Relaxed structures from a DFT study of a neutral Sb atom on Ge's site in H-covered Ge(001)-2×1

They can include metastable forms and reference structures, such as a clean host or a free molecule. Learned potentials proposed many of the starting structures, and made any amorphous part.

A slab (Ge111H24Sb), relaxed in r2SCAN+rVV10 with the first 32 atoms held:
136
Lattice="11.3144 0 0 0 11.3144 0 0 0 32.5" pbc="T T F"
H 3.415 0.586 6
H 9.072 0.586 6
H 5.071 2.242 6
H 10.728 2.242 6
H 0.586 3.415 6
H 6.244 3.415 6
H 2.242 5.071 6
H 7.899 5.071 6
H 3.415 6.244 6
H 9.072 6.244 6
H 5.071 7.899 6
H 10.728 7.899 6
H 0.586 9.072 6
H 6.244 9.072 6
H 2.242 10.728 6
H 7.899 10.728 6
Ge 4.243 1.414 7
Ge 9.9 1.414 7
Ge 1.414 4.243 7
Ge 7.072 4.243 7
Ge 4.243 7.072 7
Ge 9.9 7.072 7
Ge 1.414 9.9 7
Ge 7.072 9.9 7
Ge 0 0 8.414
Ge 5.657 0 8.414
Ge 2.829 2.829 8.414
Ge 8.486 2.829 8.414
Ge 0 5.657 8.414
Ge 5.657 5.657 8.414
Ge 2.829 8.486 8.414
Ge 8.486 8.486 8.414
Ge 1.414 1.414 9.818
Ge 7.071 1.414 9.824
Ge 4.243 4.243 9.824
Ge 9.9 4.243 9.818
Ge 1.414 7.072 9.824
Ge 7.071 7.072 9.818
Ge 4.243 9.9 9.818
Ge 9.9 9.9 9.824
Ge 2.829 0 11.227
Ge 8.486 0 11.238
Ge 0 2.829 11.227
Ge 5.657 2.828 11.238
Ge 2.828 5.657 11.238
Ge 8.486 5.657 11.227
Ge 0 8.486 11.238
Ge 5.657 8.486 11.227
Ge 4.238 1.41 12.645
Ge 9.904 1.419 12.644
Ge 1.41 4.239 12.645
Ge 7.076 4.247 12.643
Ge 4.246 7.076 12.643
Ge 9.896 7.068 12.645
Ge 1.419 9.905 12.644
Ge 7.067 9.896 12.645
Ge 0.007 0.007 14.057
Ge 2.821 2.821 14.059
Ge 8.492 2.835 14.058
Ge 5.663 5.664 14.056
Ge 11.308 5.651 14.059
Ge 2.835 8.492 14.058
Ge 8.48 8.48 14.059
Ge 5.65 11.308 14.059
Ge 4.243 4.243 15.449
Ge 1.413 1.414 15.494
Ge 7.072 1.414 15.451
Ge 9.899 4.243 15.494
Ge 1.414 7.072 15.451
Ge 7.071 7.071 15.491
Ge 4.242 9.9 15.494
Ge 9.901 9.902 15.451
Ge 2.827 -0.001 16.919
Ge 8.487 0.001 16.858
Ge 5.657 2.829 16.855
Ge 11.313 2.828 16.919
Ge 2.829 5.657 16.855
Ge 8.484 5.659 16.917
Ge 0 8.487 16.858
Ge 5.658 8.484 16.917
Ge 4.265 1.437 18.296
Ge 9.877 1.392 18.304
Ge 7.048 4.221 18.298
Ge 1.437 4.266 18.296
Ge 4.221 7.049 18.298
Ge 9.919 7.097 18.298
Ge 1.391 9.878 18.303
Ge 7.096 9.92 18.298
Ge 5.691 0.03 19.709
Ge 8.453 2.802 19.716
Ge 2.857 2.857 19.712
Ge 5.622 5.623 19.716
Ge 0.03 5.691 19.709
Ge 2.801 8.453 19.716
Ge 8.52 8.521 19.722
Ge 11.282 11.282 19.721
Ge 1.415 1.415 21.036
Ge 9.908 4.242 21.033
Ge 7.069 7.069 21.035
Ge 4.241 9.909 21.033
Ge 7.073 1.411 21.213
Ge 4.239 4.24 21.217
Ge 1.411 7.073 21.213
Ge 9.9 9.901 21.231
Ge 2.826 0.002 22.415
Ge 0.001 2.827 22.415
Ge 8.5 5.671 22.411
Ge 5.67 8.5 22.411
Ge 8.494 0.018 22.684
Ge 5.624 2.792 22.672
Ge 2.792 5.624 22.672
Ge 0.018 8.494 22.684
Ge 7.238 4.205 23.92
Ge 4.204 7.239 23.92
Ge 4.141 1.322 23.995
Ge 10.003 1.491 23.983
Ge 1.322 4.142 23.995
Ge 9.864 6.97 23.974
Ge 6.97 9.865 23.974
Ge 1.49 10.003 23.983
Ge 8.103 8.104 25.24
Ge 0.537 0.537 25.262
Ge 2.288 2.288 25.266
Ge 9.074 3.339 25.281
Ge 10.793 5.115 25.275
Sb 6.218 6.219 25.297
Ge 3.338 9.075 25.281
Ge 5.114 10.794 25.275
H 0.145 0.146 26.698
H 2.675 2.676 26.704
H 8.625 2.972 26.705
H 11.168 5.513 26.713
H 8.397 8.397 26.721
H 2.971 8.626 26.705
H 5.512 11.168 26.713
H 5.827 5.827 26.906

A slab (Ge111H24Sb), relaxed in r2SCAN+rVV10 with the first 32 atoms held:
136
Lattice="11.3144 0 0 0 11.3144 0 0 0 32.5" pbc="T T F"
H 3.415 0.586 6
H 9.072 0.586 6
H 5.071 2.242 6
H 10.728 2.242 6
H 0.586 3.415 6
H 6.244 3.415 6
H 2.242 5.071 6
H 7.899 5.071 6
H 3.415 6.244 6
H 9.072 6.244 6
H 5.071 7.899 6
H 10.728 7.899 6
H 0.586 9.072 6
H 6.244 9.072 6
H 2.242 10.728 6
H 7.899 10.728 6
Ge 4.243 1.414 7
Ge 9.9 1.414 7
Ge 1.414 4.243 7
Ge 7.072 4.243 7
Ge 4.243 7.072 7
Ge 9.9 7.072 7
Ge 1.414 9.9 7
Ge 7.072 9.9 7
Ge 0 0 8.414
Ge 5.657 0 8.414
Ge 2.829 2.829 8.414
Ge 8.486 2.829 8.414
Ge 0 5.657 8.414
Ge 5.657 5.657 8.414
Ge 2.829 8.486 8.414
Ge 8.486 8.486 8.414
Ge 1.414 1.415 9.818
Ge 7.071 1.414 9.824
Ge 4.242 4.243 9.824
Ge 9.9 4.243 9.819
Ge 1.414 7.072 9.824
Ge 7.072 7.072 9.818
Ge 4.243 9.9 9.818
Ge 9.9 9.9 9.824
Ge 2.828 0 11.226
Ge 8.485 0 11.238
Ge 0 2.829 11.227
Ge 5.656 2.827 11.237
Ge 2.829 5.657 11.238
Ge 8.486 5.657 11.227
Ge 0 8.486 11.238
Ge 5.657 8.486 11.227
Ge 4.237 1.409 12.644
Ge 9.904 1.419 12.644
Ge 1.41 4.239 12.645
Ge 7.074 4.246 12.641
Ge 4.247 7.076 12.644
Ge 9.896 7.068 12.645
Ge 1.419 9.905 12.643
Ge 7.067 9.896 12.645
Ge 0.007 0.007 14.058
Ge 2.821 2.821 14.059
Ge 8.49 2.836 14.056
Ge 5.664 5.661 14.056
Ge 11.309 5.652 14.059
Ge 2.835 8.493 14.058
Ge 8.48 8.48 14.059
Ge 5.649 11.307 14.059
Ge 7.071 1.414 15.449
Ge 4.242 4.243 15.449
Ge 1.413 1.414 15.495
Ge 9.897 4.244 15.491
Ge 1.415 7.074 15.452
Ge 7.072 7.069 15.491
Ge 4.241 9.899 15.495
Ge 9.902 9.901 15.452
Ge 8.485 0 16.856
Ge 5.657 2.829 16.854
Ge 11.307 2.828 16.915
Ge 2.828 5.657 16.856
Ge 8.491 5.663 16.92
Ge 0.002 8.488 16.86
Ge 5.656 8.479 16.915
Ge 2.826 11.313 16.921
Ge 4.266 1.438 18.298
Ge 9.875 1.391 18.302
Ge 7.052 4.224 18.293
Ge 1.427 4.268 18.291
Ge 4.219 7.047 18.302
Ge 9.927 7.099 18.308
Ge 1.391 9.878 18.309
Ge 7.096 9.913 18.291
Ge 5.686 0.016 19.701
Ge 8.451 2.804 19.713
Ge 2.844 2.858 19.701
Ge 5.632 5.623 19.713
Ge 0.039 5.695 19.724
Ge 2.798 8.448 19.722
Ge 8.523 8.526 19.724
Ge 11.276 11.284 19.722
Ge 1.41 1.416 21.035
Ge 9.913 4.234 21.038
Ge 7.062 7.085 21.038
Ge 4.244 9.896 21.035
Ge 7.083 1.389 21.193
Ge 4.217 4.254 21.194
Ge 1.423 7.072 21.241
Ge 9.9 9.909 21.241
Ge 0.016 2.84 22.426
Ge 8.552 5.724 22.396
Ge 5.668 8.503 22.426
Ge 2.81 11.296 22.4
Ge 5.546 2.717 22.594
Ge 8.486 0.02 22.702
Ge 2.848 5.658 22.702
Ge 0.01 8.496 22.695
Ge 4.117 1.289 23.985
Ge 10.021 1.492 23.988
Ge 1.361 4.16 23.987
Ge 9.841 7.013 24.019
Ge 4.32 7.193 23.989
Ge 6.988 9.847 23.987
Ge 1.498 9.984 23.982
Sb 7.13 4.302 24.091
Ge 0.552 0.524 25.259
Ge 2.292 2.288 25.26
Ge 10.864 5.173 25.277
Ge 8.001 8.036 25.277
Ge 3.353 9.038 25.259
Ge 5.116 10.778 25.26
Ge 9.222 3.339 25.378
Ge 6.167 6.394 25.378
H 0.154 0.144 26.695
H 2.7 2.663 26.695
H 11.245 5.569 26.714
H 8.396 8.418 26.714
H 2.972 8.641 26.695
H 5.491 11.186 26.695
H 8.767 2.98 26.801
H 5.808 5.939 26.801

A slab (Ge111H24Sb), relaxed in r2SCAN+rVV10 with the first 32 atoms held:
136
Lattice="11.3144 0 0 0 11.3144 0 0 0 32.5" pbc="T T F"
H 3.415 0.586 6
H 9.072 0.586 6
H 5.071 2.242 6
H 10.728 2.242 6
H 0.586 3.415 6
H 6.244 3.415 6
H 2.242 5.071 6
H 7.899 5.071 6
H 3.415 6.244 6
H 9.072 6.244 6
H 5.071 7.899 6
H 10.728 7.899 6
H 0.586 9.072 6
H 6.244 9.072 6
H 2.242 10.728 6
H 7.899 10.728 6
Ge 4.243 1.414 7
Ge 9.9 1.414 7
Ge 1.414 4.243 7
Ge 7.072 4.243 7
Ge 4.243 7.072 7
Ge 9.9 7.072 7
Ge 1.414 9.9 7
Ge 7.072 9.9 7
Ge 0 0 8.414
Ge 5.657 0 8.414
Ge 2.829 2.829 8.414
Ge 8.486 2.829 8.414
Ge 0 5.657 8.414
Ge 5.657 5.657 8.414
Ge 2.829 8.486 8.414
Ge 8.486 8.486 8.414
Ge 1.414 1.414 9.819
Ge 7.072 1.414 9.823
Ge 4.242 4.243 9.823
Ge 9.9 4.243 9.819
Ge 1.414 7.072 9.824
Ge 7.071 7.072 9.819
Ge 4.243 9.9 9.819
Ge 9.9 9.9 9.824
Ge 2.828 0 11.227
Ge 8.486 0 11.238
Ge 0 2.829 11.228
Ge 5.657 2.829 11.235
Ge 2.829 5.657 11.238
Ge 8.486 5.658 11.228
Ge 0 8.486 11.238
Ge 5.657 8.486 11.228
Ge 4.24 1.411 12.642
Ge 9.904 1.418 12.645
Ge 1.41 4.239 12.645
Ge 7.074 4.246 12.642
Ge 4.247 7.076 12.645
Ge 9.896 7.068 12.645
Ge 1.418 9.904 12.645
Ge 7.067 9.896 12.645
Ge 0.006 0.006 14.059
Ge 2.823 2.821 14.057
Ge 8.491 2.836 14.057
Ge 5.664 5.662 14.057
Ge 11.308 5.652 14.059
Ge 2.834 8.492 14.059
Ge 8.48 8.48 14.06
Ge 5.65 11.309 14.057
Ge 7.073 1.413 15.45
Ge 4.241 4.244 15.45
Ge 1.416 1.413 15.492
Ge 9.898 4.244 15.492
Ge 1.413 7.073 15.454
Ge 7.072 7.069 15.492
Ge 4.241 9.903 15.492
Ge 9.901 9.899 15.454
Ge 8.485 0 16.859
Ge 0 2.829 16.91
Ge 5.657 2.829 16.852
Ge 2.828 5.657 16.859
Ge 8.491 5.663 16.921
Ge 0 8.486 16.864
Ge 5.657 8.486 16.911
Ge 2.823 11.309 16.921
Ge 4.264 1.436 18.293
Ge 9.889 1.388 18.296
Ge 7.05 4.222 18.293
Ge 1.425 4.27 18.296
Ge 4.216 7.061 18.296
Ge 9.925 7.096 18.313
Ge 1.389 9.876 18.313
Ge 7.098 9.911 18.296
Ge 5.669 0.006 19.7
Ge 2.835 2.841 19.7
Ge 8.48 2.816 19.7
Ge 0.035 5.692 19.731
Ge 5.645 5.651 19.7
Ge 2.794 8.451 19.731
Ge 8.52 8.521 19.731
Ge 11.279 11.28 19.731
Ge 7.156 1.33 21.146
Ge 1.405 1.412 21.055
Ge 9.909 4.245 21.055
Ge 4.158 4.328 21.146
Ge 7.074 7.08 21.055
Ge 4.24 9.892 21.055
Ge 1.41 7.076 21.247
Ge 9.904 9.896 21.247
Ge 0 2.829 22.434
Ge 8.516 5.688 22.425
Ge 5.657 8.486 22.434
Ge 2.798 11.284 22.425
Ge 2.817 5.669 22.725
Ge 0 8.486 22.709
Ge 8.497 11.303 22.725
Sb 5.657 2.829 22.755
Ge 9.98 1.511 24.002
Ge 1.334 4.147 24.001
Ge 9.83 7.002 24.005
Ge 4.339 7.152 24.002
Ge 6.975 9.821 24.001
Ge 1.484 9.97 24.005
Ge 4.04 1.213 24.109
Ge 7.273 4.445 24.11
Ge 0.494 0.507 25.275
Ge 2.218 2.28 25.322
Ge 9.096 3.378 25.322
Ge 10.82 5.151 25.275
Ge 6.206 6.268 25.322
Ge 7.979 7.992 25.275
Ge 3.335 8.98 25.275
Ge 5.108 10.705 25.322
H 0.095 0.112 26.706
H 11.219 5.547 26.706
H 8.374 8.391 26.706
H 2.94 8.581 26.706
H 2.613 2.662 26.757
H 8.701 2.996 26.757
H 5.824 5.873 26.757
H 5.49 11.1 26.757

A slab (Ge111H24Sb), relaxed in r2SCAN+rVV10 with the first 32 atoms held:
136
Lattice="11.3144 0 0 0 11.3144 0 0 0 32.5" pbc="T T F"
H 3.415 0.586 6
H 9.072 0.586 6
H 5.071 2.242 6
H 10.728 2.242 6
H 0.586 3.415 6
H 6.244 3.415 6
H 2.242 5.071 6
H 7.899 5.071 6
H 3.415 6.244 6
H 9.072 6.244 6
H 5.071 7.899 6
H 10.728 7.899 6
H 0.586 9.072 6
H 6.244 9.072 6
H 2.242 10.728 6
H 7.899 10.728 6
Ge 4.243 1.414 7
Ge 9.9 1.414 7
Ge 1.414 4.243 7
Ge 7.072 4.243 7
Ge 4.243 7.072 7
Ge 9.9 7.072 7
Ge 1.414 9.9 7
Ge 7.072 9.9 7
Ge 0 0 8.414
Ge 5.657 0 8.414
Ge 2.829 2.829 8.414
Ge 8.486 2.829 8.414
Ge 0 5.657 8.414
Ge 5.657 5.657 8.414
Ge 2.829 8.486 8.414
Ge 8.486 8.486 8.414
Ge 1.414 1.415 9.818
Ge 7.071 1.414 9.825
Ge 4.243 4.243 9.825
Ge 9.9 4.242 9.818
Ge 1.414 7.072 9.825
Ge 7.071 7.072 9.818
Ge 4.243 9.9 9.818
Ge 9.9 9.9 9.825
Ge 2.828 0 11.226
Ge 8.486 0 11.239
Ge 0 2.829 11.227
Ge 5.657 2.828 11.239
Ge 2.829 5.657 11.239
Ge 8.486 5.657 11.224
Ge 0 8.486 11.239
Ge 5.657 8.486 11.227
Ge 4.237 1.409 12.644
Ge 9.905 1.419 12.645
Ge 1.41 4.238 12.645
Ge 7.077 4.249 12.642
Ge 4.247 7.077 12.645
Ge 9.894 7.066 12.642
Ge 1.419 9.906 12.644
Ge 7.066 9.896 12.645
Ge 0.009 0.008 14.06
Ge 2.821 2.82 14.06
Ge 8.493 2.838 14.057
Ge 11.305 5.65 14.057
Ge 5.666 5.665 14.057
Ge 2.836 8.495 14.06
Ge 8.478 8.477 14.057
Ge 5.648 11.307 14.06
Ge 7.07 1.418 15.446
Ge 4.246 4.242 15.446
Ge 1.41 7.073 15.446
Ge 9.901 9.897 15.446
Ge 1.415 1.414 15.5
Ge 9.901 4.241 15.497
Ge 7.069 7.074 15.497
Ge 4.241 9.901 15.501
Ge 8.485 0 16.843
Ge 2.828 5.658 16.843
Ge 2.828 0 16.93
Ge 0 2.828 16.927
Ge 5.654 2.826 16.857
Ge 8.485 5.657 16.92
Ge 0.002 8.489 16.857
Ge 5.656 8.487 16.927
Ge 4.267 1.439 18.31
Ge 9.879 1.376 18.296
Ge 7.048 4.22 18.298
Ge 1.453 4.264 18.296
Ge 4.203 7.051 18.296
Ge 9.923 7.095 18.298
Ge 1.389 9.876 18.31
Ge 7.092 9.94 18.296
Ge 5.69 0.037 19.73
Ge 8.43 2.764 19.704
Ge 2.865 2.863 19.73
Ge 5.591 5.603 19.704
Ge 0.065 5.713 19.704
Ge 2.792 8.453 19.73
Ge 8.54 8.552 19.704
Ge 11.281 11.278 19.73
Ge 9.999 4.144 20.947
Ge 6.972 7.171 20.947
Ge 1.424 1.405 21.041
Ge 4.233 9.91 21.041
Ge 7.071 1.407 21.255
Ge 4.235 4.243 21.255
Ge 1.422 7.073 21.255
Ge 9.9 9.909 21.255
Ge 2.828 0.001 22.423
Ge 0.027 2.802 22.446
Sb 8.485 5.658 22.437
Ge 5.629 8.514 22.446
Ge 8.486 0.001 22.721
Ge 5.635 2.807 22.713
Ge 2.828 5.658 22.721
Ge 0.022 8.508 22.713
Ge 4.145 1.317 24.002
Ge 9.989 1.493 24.007
Ge 1.335 4.155 24.007
Ge 4.321 7.161 24.007
Ge 6.982 9.822 24.007
Ge 1.512 9.999 24.002
Ge 7.076 4.248 24.151
Ge 9.895 7.068 24.151
Ge 0.54 0.537 25.272
Ge 2.292 2.289 25.272
Ge 9.047 3.343 25.309
Ge 10.8 5.096 25.309
Ge 6.171 6.22 25.309
Ge 7.923 7.972 25.309
Ge 3.364 9.027 25.272
Ge 5.117 10.779 25.272
H 0.152 0.149 26.709
H 2.68 2.677 26.709
H 2.976 8.639 26.709
H 5.504 11.167 26.709
H 8.693 2.953 26.754
H 11.19 5.45 26.754
H 5.781 5.865 26.754
H 8.278 8.362 26.754

A slab (Ge111H24Sb), relaxed in r2SCAN+rVV10 with the first 32 atoms held:
136
Lattice="11.3144 0 0 0 11.3144 0 0 0 32.5" pbc="T T F"
H 3.415 0.586 6
H 9.072 0.586 6
H 5.071 2.242 6
H 10.728 2.242 6
H 0.586 3.415 6
H 6.244 3.415 6
H 2.242 5.071 6
H 7.899 5.071 6
H 3.415 6.244 6
H 9.072 6.244 6
H 5.071 7.899 6
H 10.728 7.899 6
H 0.586 9.072 6
H 6.244 9.072 6
H 2.242 10.728 6
H 7.899 10.728 6
Ge 4.243 1.414 7
Ge 9.9 1.414 7
Ge 1.414 4.243 7
Ge 7.072 4.243 7
Ge 4.243 7.072 7
Ge 9.9 7.072 7
Ge 1.414 9.9 7
Ge 7.072 9.9 7
Ge 0 0 8.414
Ge 5.657 0 8.414
Ge 2.829 2.829 8.414
Ge 8.486 2.829 8.414
Ge 0 5.657 8.414
Ge 5.657 5.657 8.414
Ge 2.829 8.486 8.414
Ge 8.486 8.486 8.414
Ge 1.414 1.414 9.819
Ge 7.072 1.414 9.824
Ge 4.243 4.243 9.822
Ge 9.9 4.243 9.819
Ge 1.414 7.071 9.824
Ge 7.072 7.071 9.819
Ge 4.243 9.9 9.819
Ge 9.9 9.9 9.824
Ge 2.828 0 11.228
Ge 8.486 0 11.238
Ge 0 2.828 11.228
Ge 5.656 2.83 11.236
Ge 2.83 5.656 11.236
Ge 8.487 5.658 11.228
Ge 0 8.486 11.238
Ge 5.658 8.486 11.228
Ge 4.239 1.412 12.643
Ge 9.905 1.417 12.646
Ge 1.412 4.238 12.643
Ge 7.074 4.247 12.642
Ge 4.248 7.074 12.643
Ge 9.896 7.068 12.646
Ge 1.418 9.904 12.646
Ge 7.069 9.896 12.645
Ge 0.006 0.006 14.063
Ge 2.821 2.82 14.06
Ge 8.489 2.835 14.056
Ge 5.666 5.666 14.06
Ge 11.312 5.651 14.057
Ge 2.835 8.489 14.056
Ge 8.481 8.481 14.062
Ge 5.652 11.311 14.056
Ge 4.243 4.243 15.448
Ge 1.414 1.413 15.499
Ge 7.075 1.412 15.452
Ge 9.9 4.243 15.486
Ge 1.412 7.075 15.452
Ge 7.074 7.073 15.499
Ge 4.243 9.9 15.485
Ge 9.901 9.901 15.459
Ge 8.486 0.001 16.867
Ge 5.657 2.829 16.854
Ge 11.299 2.823 16.917
Ge 2.829 5.657 16.854
Ge 8.502 5.663 16.917
Ge 0.001 8.486 16.867
Ge 5.664 8.502 16.917
Ge 2.823 11.299 16.918
Ge 4.285 1.406 18.285
Ge 9.876 1.388 18.318
Ge 7.081 4.202 18.284
Ge 1.405 4.285 18.285
Ge 4.202 7.081 18.284
Ge 9.925 7.099 18.317
Ge 1.387 9.876 18.318
Ge 7.099 9.925 18.317
Ge 2.766 2.766 19.632
Ge 5.719 5.72 19.632
Ge 5.693 0.027 19.743
Ge 8.459 2.793 19.743
Ge 0.027 5.693 19.744
Ge 2.793 8.459 19.743
Ge 8.531 8.531 19.74
Ge 11.269 11.27 19.74
Ge 1.388 1.389 21.077
Ge 9.9 4.243 21.059
Ge 7.097 7.098 21.077
Ge 4.243 9.901 21.059
Ge 7.095 1.391 21.251
Sb 4.243 4.244 21.256
Ge 1.39 7.096 21.251
Ge 9.899 9.901 21.266
Ge 11.307 2.833 22.443
Ge 8.491 5.654 22.443
Ge 5.653 8.492 22.443
Ge 2.832 11.309 22.443
Ge 11.306 8.495 22.737
Ge 8.493 11.307 22.737
Ge 5.749 2.737 22.839
Ge 2.736 5.75 22.839
Ge 4.138 1.3 24.048
Ge 9.987 1.505 24.017
Ge 1.298 4.139 24.047
Ge 7.187 4.349 24.048
Ge 9.812 6.983 24.016
Ge 4.347 7.189 24.048
Ge 6.981 9.814 24.016
Ge 1.503 9.989 24.017
Ge 0.531 0.533 25.28
Ge 2.283 2.284 25.303
Ge 9.034 3.362 25.304
Ge 10.765 5.127 25.303
Ge 6.202 6.203 25.304
Ge 7.953 7.955 25.279
Ge 3.359 9.036 25.304
Ge 5.125 10.767 25.304
H 0.144 0.146 26.717
H 2.671 2.673 26.738
H 8.644 2.966 26.738
H 11.157 5.523 26.736
H 5.813 5.816 26.74
H 8.341 8.343 26.716
H 2.963 8.646 26.737
H 5.521 11.159 26.737

A slab (Ge111H24Sb), relaxed in r2SCAN+rVV10 with the first 32 atoms held:
136
Lattice="11.3144 0 0 0 11.3144 0 0 0 32.5" pbc="T T F"
H 3.415 0.586 6
H 9.072 0.586 6
H 5.071 2.242 6
H 10.728 2.242 6
H 0.586 3.415 6
H 6.244 3.415 6
H 2.242 5.071 6
H 7.899 5.071 6
H 3.415 6.244 6
H 9.072 6.244 6
H 5.071 7.899 6
H 10.728 7.899 6
H 0.586 9.072 6
H 6.244 9.072 6
H 2.242 10.728 6
H 7.899 10.728 6
Ge 4.243 1.414 7
Ge 9.9 1.414 7
Ge 1.414 4.243 7
Ge 7.072 4.243 7
Ge 4.243 7.072 7
Ge 9.9 7.072 7
Ge 1.414 9.9 7
Ge 7.072 9.9 7
Ge 0 0 8.414
Ge 5.657 0 8.414
Ge 2.829 2.829 8.414
Ge 8.486 2.829 8.414
Ge 0 5.657 8.414
Ge 5.657 5.657 8.414
Ge 2.829 8.486 8.414
Ge 8.486 8.486 8.414
Ge 1.414 1.414 9.818
Ge 7.072 1.414 9.825
Ge 4.243 4.243 9.825
Ge 9.9 4.243 9.818
Ge 1.414 7.071 9.825
Ge 7.072 7.071 9.816
Ge 4.243 9.9 9.818
Ge 9.901 9.9 9.825
Ge 2.829 0 11.227
Ge 8.487 0.001 11.24
Ge 0 2.829 11.227
Ge 5.657 2.828 11.24
Ge 2.828 5.656 11.24
Ge 8.485 5.658 11.225
Ge 0.001 8.486 11.24
Ge 5.658 8.485 11.224
Ge 4.237 1.409 12.646
Ge 9.907 1.42 12.646
Ge 1.409 4.237 12.646
Ge 7.077 4.249 12.642
Ge 4.249 7.076 12.642
Ge 9.894 7.067 12.643
Ge 1.42 9.906 12.646
Ge 7.067 9.894 12.642
Ge 0.01 0.01 14.063
Ge 2.82 2.82 14.063
Ge 8.494 2.841 14.058
Ge 11.302 5.649 14.058
Ge 5.663 5.663 14.059
Ge 2.841 8.494 14.058
Ge 8.481 8.48 14.059
Ge 5.649 11.302 14.057
Ge 7.071 1.414 15.438
Ge 1.414 7.072 15.438
Ge 1.415 1.415 15.507
Ge 4.242 4.243 15.451
Ge 9.901 4.241 15.503
Ge 7.072 7.072 15.494
Ge 4.242 9.902 15.503
Ge 9.901 9.901 15.451
Ge 8.49 0.014 16.849
Ge 5.653 2.815 16.849
Ge 2.814 5.653 16.849
Ge 0.014 8.491 16.849
Ge 2.829 0 16.935
Ge 0 2.829 16.935
Ge 8.482 5.661 16.925
Ge 5.661 8.483 16.925
Ge 4.267 1.439 18.315
Ge 9.876 1.391 18.315
Ge 7.06 4.19 18.288
Ge 1.438 4.267 18.315
Ge 4.189 7.062 18.288
Ge 9.953 7.083 18.288
Ge 1.39 9.877 18.315
Ge 7.082 9.954 18.288
Ge 5.695 0.046 19.741
Ge 8.447 2.785 19.741
Ge 2.854 2.854 19.737
Ge 5.514 5.515 19.652
Ge 0.045 5.696 19.741
Ge 2.784 8.448 19.741
Ge 8.628 8.629 19.652
Ge 11.289 11.29 19.737
Ge 9.927 4.216 21.036
Ge 4.215 9.929 21.036
Ge 1.413 1.415 21.057
Sb 7.07 7.073 21.052
Ge 7.071 1.415 21.264
Ge 4.211 4.213 21.286
Ge 1.414 7.073 21.264
Ge 9.93 9.932 21.286
Ge 2.819 0.01 22.442
Ge 0.007 2.821 22.442
Ge 8.581 5.563 22.532
Ge 5.56 8.583 22.533
Ge 8.483 0.013 22.736
Ge 5.659 2.817 22.736
Ge 2.816 5.66 22.736
Ge 0.012 8.485 22.736
Ge 4.15 1.326 24.017
Ge 9.991 1.506 24.017
Ge 1.323 4.152 24.016
Ge 1.504 9.994 24.017
Ge 7.147 4.302 24.057
Ge 9.842 6.997 24.057
Ge 4.299 7.149 24.058
Ge 6.994 9.844 24.058
Ge 0.537 0.54 25.281
Ge 2.29 2.292 25.28
Ge 9.033 3.355 25.307
Ge 10.789 5.111 25.307
Ge 6.195 6.198 25.284
Ge 7.946 7.948 25.283
Ge 3.352 9.036 25.307
Ge 5.108 10.791 25.307
H 0.15 0.152 26.717
H 2.678 2.68 26.717
H 8.659 2.962 26.745
H 11.182 5.484 26.745
H 5.817 5.818 26.725
H 8.325 8.326 26.725
H 2.959 8.662 26.746
H 5.482 11.185 26.746
